Relaxed point defects in Mo3Sn2O8 (R3m)

Each is one defect in a periodic cell, named by the atoms that it adds and removes. Nearby atoms may have rearranged, and its site needn't be the most stable one. Unless it was free, the lattice is the bulk crystal's, which may come from another functional.

One interstitial Sn atom (Mo33O88Sn23, charge +2), loosely relaxed in r2SCAN+rVV10:
144
Lattice="-11.3805 3.2853 -6.8337 2.8451 -11.4984 -6.8337 -2.8451 -1.6426 13.6673" pbc="T T T"
Sn -8.523 -8.22 -11.295
Sn -5.696 -6.576 -9.352
O -2.849 -9.854 -8.038
O -7.125 -7.406 -8.023
O -4.259 -7.416 -8.034
O -5.695 -4.926 -8.018
O -9.968 -2.492 -8.011
O -0.004 -9.871 -7.805
O -8.536 -4.938 -7.776
Mo -9.807 -8.964 -6.811
Mo -7.27 -8.959 -6.803
Mo -4.113 -8.962 -6.806
Mo -1.576 -8.963 -6.801
Mo -8.536 -6.762 -6.793
Mo -2.849 -6.76 -6.808
Mo -10.108 -4.034 -6.781
Mo -6.961 -4.033 -6.786
Mo -4.417 -4.033 -6.798
Mo -9.807 0.907 -6.823
O -1.421 -10.695 -5.768
O 1.405 -10.701 -5.764
O -0.009 -8.239 -5.751
O -1.428 -5.76 -5.772
O -9.969 -0.814 -5.751
O -7.102 -0.815 -5.755
O -11.388 1.627 -5.775
O -5.69 -8.246 -5.75
O -9.944 -5.763 -5.725
O -7.121 -5.762 -5.73
O -4.251 -5.76 -5.747
O -8.533 -3.311 -5.719
O -8.541 -8.238 -5.371
O -2.848 -8.225 -5.373
O -5.675 -3.291 -5.354
O -8.537 1.649 -5.394
Sn -5.668 -6.613 -4.475
Sn -8.533 -1.609 -4.475
Sn -0.019 -6.58 -4.443
Sn -10.149 -4.174 -2.66
Sn -6.91 -4.173 -2.668
Sn -5.683 -9.862 -2.532
Sn 0.009 -9.855 -2.519
Sn -2.812 -4.979 -2.513
Sn -11.355 0.006 -2.524
Sn -5.715 0.006 -2.524
O -4.253 -10.699 -1.214
O -1.435 -10.699 -1.211
O 1.44 -10.691 -1.195
O -5.681 -8.199 -1.21
O 0.006 -8.212 -1.178
O -4.269 -5.774 -1.172
O -1.393 -5.782 -1.191
O -10.042 -5.735 -1.218
O -7.03 -5.735 -1.22
O -8.539 -3.274 -1.218
O -2.837 -3.288 -1.218
O -9.933 -0.855 -1.181
O -7.141 -0.856 -1.181
O -4.258 -0.846 -1.224
O -1.443 -0.844 -1.214
O -11.375 1.651 -1.211
O -11.325 -3.334 -1.075
O -5.746 -3.334 -1.076
O -8.538 -8.211 -0.986
O -2.84 -8.225 -0.96
O -0.002 -3.305 -0.971
O -8.537 1.621 -0.961
Mo -2.846 -10.054 0.019
Mo -8.538 -10.036 0.002
Mo -10.107 -7.31 0.007
Mo -6.967 -7.31 0.006
Mo -4.407 -7.335 0.044
Mo -1.271 -7.324 0.049
Mo 0.004 -5.112 0.043
Mo -4.1 -2.387 0.005
Mo -1.569 -2.397 0.016
Mo -8.536 -0.169 0.05
Mo -2.856 -0.188 0.013
Mo -5.666 -5.151 0.095
Mo -11.409 -5.149 0.096
Mo -9.796 -2.379 0.085
Mo -7.279 -2.38 0.083
O -9.954 -9.029 1.046
O -7.124 -9.029 1.046
O -8.538 -6.574 1.036
O -0.002 -11.537 1.07
O -4.261 -9.053 1.077
O -1.436 -9.053 1.085
O -2.843 -6.594 1.091
O -9.968 -4.116 1.091
O -7.107 -4.117 1.089
O -4.268 -4.101 1.085
O -1.417 -4.11 1.073
O -11.383 -1.672 1.066
O -5.692 -1.674 1.066
O -12.808 0.803 1.055
O -9.957 0.811 1.079
O -7.115 0.81 1.081
O -2.842 -11.521 1.447
O -2.857 -1.661 1.438
O -11.38 -6.625 1.483
O -5.699 -6.626 1.484
O -0.008 -6.576 1.488
O -8.536 -1.634 1.506
Sn -5.713 -9.866 2.372
Sn -0.022 -9.91 2.354
Sn -8.539 -4.965 2.395
Sn -2.834 -4.932 2.395
Sn -11.398 -0.011 2.389
Sn -5.679 -0.015 2.393
Sn -2.871 -8.261 4.309
Sn -11.381 -3.315 4.323
Sn -5.706 -3.309 4.305
O -0.012 -11.484 5.624
O -4.293 -9.064 5.626
O -2.853 -6.574 5.61
O -7.136 -4.134 5.636
O -4.253 -4.134 5.614
O -1.435 -4.13 5.604
O -11.383 -1.642 5.625
O -5.697 -1.644 5.616
O -12.794 0.802 5.607
O -9.975 0.803 5.604
O -1.42 -9.059 5.657
O -9.947 -4.134 5.651
O -2.842 -1.658 5.848
O -5.696 -6.584 5.861
O -8.539 -1.661 5.861
Mo -4.122 -5.683 6.846
Mo -1.594 -5.67 6.835
Mo -2.84 -3.468 6.838
Mo -4.426 -0.755 6.841
Mo -10.111 -0.736 6.845
Mo -1.287 -10.618 6.873
Mo -8.533 -3.467 6.871
Mo -6.965 -0.751 6.854
O -1.426 -7.385 7.917
O -5.677 -4.952 7.904
O -7.116 -2.471 7.908
O -4.252 -2.482 7.888
O -8.539 -0.016 7.895
O -2.836 -4.942 8.266
Sn -5.676 -3.293 9.209
Sn -2.854 -1.646 11.135

One Sn vacancy (Mo33O88Sn21, charge -2), relaxed in r2SCAN+rVV10:
142
Lattice="-11.3805 3.2853 -6.8337 2.8451 -11.4984 -6.8337 -2.8451 -1.6426 13.6673" pbc="T T T"
Sn -8.501 -8.204 -11.223
O -7.18 -7.437 -8.078
O -4.198 -7.439 -8.069
O -5.688 -4.852 -8.071
O -9.986 -2.465 -8.062
O -2.81 -9.867 -8.04
O 0.02 -9.869 -7.779
O -8.547 -4.923 -7.835
Mo -7.265 -8.921 -6.862
Mo -4.111 -8.923 -6.857
Mo -8.506 -6.77 -6.867
Mo -2.869 -6.768 -6.86
Mo -6.931 -4.037 -6.86
Mo -4.446 -4.037 -6.859
Mo -1.572 -8.95 -6.799
Mo -9.803 -8.95 -6.808
Mo -10.1 -4.027 -6.817
Mo -9.805 0.911 -6.782
O -5.689 -8.249 -5.77
O -9.972 -5.728 -5.795
O -7.139 -5.739 -5.771
O -4.242 -5.74 -5.77
O -8.563 -3.289 -5.793
O -9.966 -0.822 -5.754
O -1.408 -10.682 -5.729
O 1.434 -10.679 -5.729
O 0.011 -8.225 -5.734
O -7.109 -0.815 -5.732
O -11.374 1.637 -5.733
O -8.514 -8.205 -5.399
O -2.863 -8.204 -5.395
O -5.689 -3.311 -5.393
O -8.538 1.639 -5.344
Sn -5.692 -6.577 -4.504
Sn -0.023 -6.548 -4.463
Sn -8.542 -1.686 -4.462
Sn -5.692 -9.861 -2.499
Sn -0.017 -9.865 -2.517
Sn -8.53 -4.948 -2.51
Sn -2.862 -4.922 -2.513
Sn -11.365 -0.013 -2.52
Sn -5.678 -0.019 -2.509
O -4.259 -10.687 -1.176
O -1.452 -10.685 -1.186
O 1.405 -10.705 -1.216
O -5.693 -8.199 -1.186
O -0.017 -8.19 -1.227
O -9.964 -5.771 -1.186
O -7.094 -5.768 -1.19
O -4.285 -5.762 -1.191
O -1.418 -5.752 -1.208
O -8.527 -3.29 -1.197
O -2.837 -3.267 -1.187
O -9.934 -0.858 -1.22
O -7.121 -0.857 -1.215
O -4.237 -0.836 -1.183
O -1.432 -0.83 -1.18
O -11.407 1.635 -1.217
O -2.855 -8.218 -0.96
O -11.372 -3.3 -0.967
O -5.678 -3.294 -0.956
O 0.003 -3.275 -0.959
O -8.531 1.618 -0.997
O -8.531 -8.217 -0.94
Mo -4.42 -7.309 0.048
Mo -1.269 -7.303 0.022
Mo -11.371 -5.106 0.047
Mo -5.691 -5.107 0.048
Mo 0.002 -5.108 0.02
Mo -9.798 -2.388 0.032
Mo -7.263 -2.387 0.035
Mo -4.109 -2.38 0.049
Mo -8.531 -0.175 0.026
Mo -8.533 -10.033 0.06
Mo -2.852 -10.029 0.054
Mo -10.105 -7.308 0.058
Mo -6.958 -7.307 0.056
Mo -1.565 -2.376 0.053
Mo -2.837 -0.174 0.063
O -9.944 0.793 1.044
O -0.002 -11.508 1.096
O -9.942 -9.03 1.109
O -7.117 -9.029 1.104
O -4.268 -9.025 1.101
O -1.43 -9.023 1.084
O -8.529 -6.582 1.1
O -2.843 -6.576 1.082
O -9.954 -4.115 1.088
O -7.102 -4.116 1.092
O -4.267 -4.111 1.089
O -1.412 -4.107 1.086
O -11.374 -1.659 1.074
O -5.686 -1.661 1.088
O -12.811 0.818 1.088
O -7.123 0.792 1.05
O -2.84 -11.492 1.493
O -11.374 -6.565 1.486
O -5.684 -6.569 1.483
O 0.002 -6.571 1.453
O -2.841 -1.652 1.489
O -8.532 -1.648 1.466
Sn -5.714 -9.838 2.444
Sn 0.031 -9.834 2.366
Sn -8.532 -4.955 2.433
Sn -2.836 -4.934 2.395
Sn -11.354 0.004 2.361
Sn -5.722 0.005 2.375
Sn -2.825 -8.226 4.323
Sn -11.377 -3.27 4.32
Sn -5.685 -3.267 4.327
O -4.247 -9.067 5.622
O -1.392 -9.056 5.643
O -2.831 -6.553 5.611
O -9.942 -4.079 5.625
O -7.125 -4.079 5.625
O -4.24 -4.11 5.614
O -1.432 -4.119 5.624
O -11.377 -1.615 5.646
O 0.009 -11.488 5.657
O -5.696 -1.615 5.655
O -12.782 0.817 5.653
O -9.971 0.815 5.659
O -5.676 -6.567 5.836
O -8.535 -1.626 5.892
O -2.86 -1.642 5.873
Mo -1.266 -10.595 6.893
Mo -4.122 -5.671 6.856
Mo -1.572 -5.665 6.856
Mo -8.533 -3.464 6.869
Mo -2.841 -3.464 6.861
Mo -10.107 -0.735 6.895
Mo -6.965 -0.733 6.9
Mo -4.418 -0.731 6.887
O -4.253 -7.373 7.879
O -1.409 -7.39 7.911
O -5.662 -4.933 7.882
O -7.117 -2.457 7.94
O -4.258 -2.464 7.919
O -8.54 0.002 7.941
O -2.84 -4.934 8.29
Sn -5.68 -3.326 9.206
Sn -2.841 -1.643 11.172
